Relaxed surfaces of Sc3Hf5N8 (R-3m)

Miller indices refer to the conventional cell with roughly a = 6.4 Å, c = 15.7 Å. A slab's termination, or an adsorbate's site, needn't be the most stable one. Unless it was free, the lattice is the bulk crystal's, which may come from another functional.

A (01-12) slab with N added as an adsorbate (Hf10N17Sc6), relaxed in r2SCAN with the first 16 atoms held:
33
Lattice="6.3798 0 0 0 6.3825 0 0 0 21.7921" pbc="T T F"
N 1.615 1.578 6.229
N 4.765 1.578 6.229
N 1.61 4.804 6.23
N 4.77 4.804 6.23
Sc 0 3.189 6.343
Hf 0 0.005 6.391
Hf 3.19 0.008 6.379
Hf 3.19 3.188 6.391
Sc 1.595 1.597 8.515
Sc 4.785 1.597 8.515
N 0 3.214 8.53
N 3.19 3.205 8.515
Hf 1.595 4.788 8.515
Hf 4.785 4.788 8.515
N 0 6.371 8.515
N 3.19 6.363 8.5
Sc 3.19 0.015 10.746
Hf 0 3.21 10.726
Hf 3.19 3.23 10.731
Hf 0 6.374 10.73
N 1.585 4.789 10.833
N 4.794 4.789 10.833
N 1.581 1.618 10.855
N 4.799 1.618 10.855
N 3.19 6.368 12.799
N 0 0.05 12.993
Hf 1.626 1.593 13.038
Hf 4.754 1.593 13.038
N 0 3.15 13.044
N 3.19 3.209 12.963
Sc 1.59 4.796 12.997
Sc 4.79 4.796 12.997
N 3.19 0.465 14.166

A (01-12) slab with N added as an adsorbate (Hf10N17Sc6), relaxed in r2SCAN with the first 16 atoms held:
33
Lattice="6.3798 0 0 0 6.3825 0 0 0 21.7921" pbc="T T F"
N 1.615 1.578 6.229
N 4.765 1.578 6.229
N 1.61 4.804 6.23
N 4.77 4.804 6.23
Sc 0 3.189 6.343
Hf 0 0.005 6.391
Hf 3.19 0.008 6.379
Hf 3.19 3.188 6.391
Sc 1.595 1.597 8.515
Sc 4.785 1.597 8.515
N 0 3.214 8.53
N 3.19 3.205 8.515
Hf 1.595 4.788 8.515
Hf 4.785 4.788 8.515
N 0 6.371 8.515
N 3.19 6.363 8.5
Hf 0 3.191 10.745
Hf 3.19 3.209 10.729
Hf 0 6.352 10.728
Sc 3.19 6.375 10.731
N 1.598 4.788 10.833
N 4.782 4.788 10.833
N 1.596 1.596 10.855
N 4.784 1.596 10.855
N 0.001 3.217 12.815
Hf 1.577 1.594 13.037
Hf 4.804 1.595 13.037
N 3.19 3.151 12.995
Sc 1.616 4.804 13.001
Sc 4.765 4.804 13.002
N 0 6.375 12.964
N 3.191 0.053 13.084
N 0 2.731 14.169
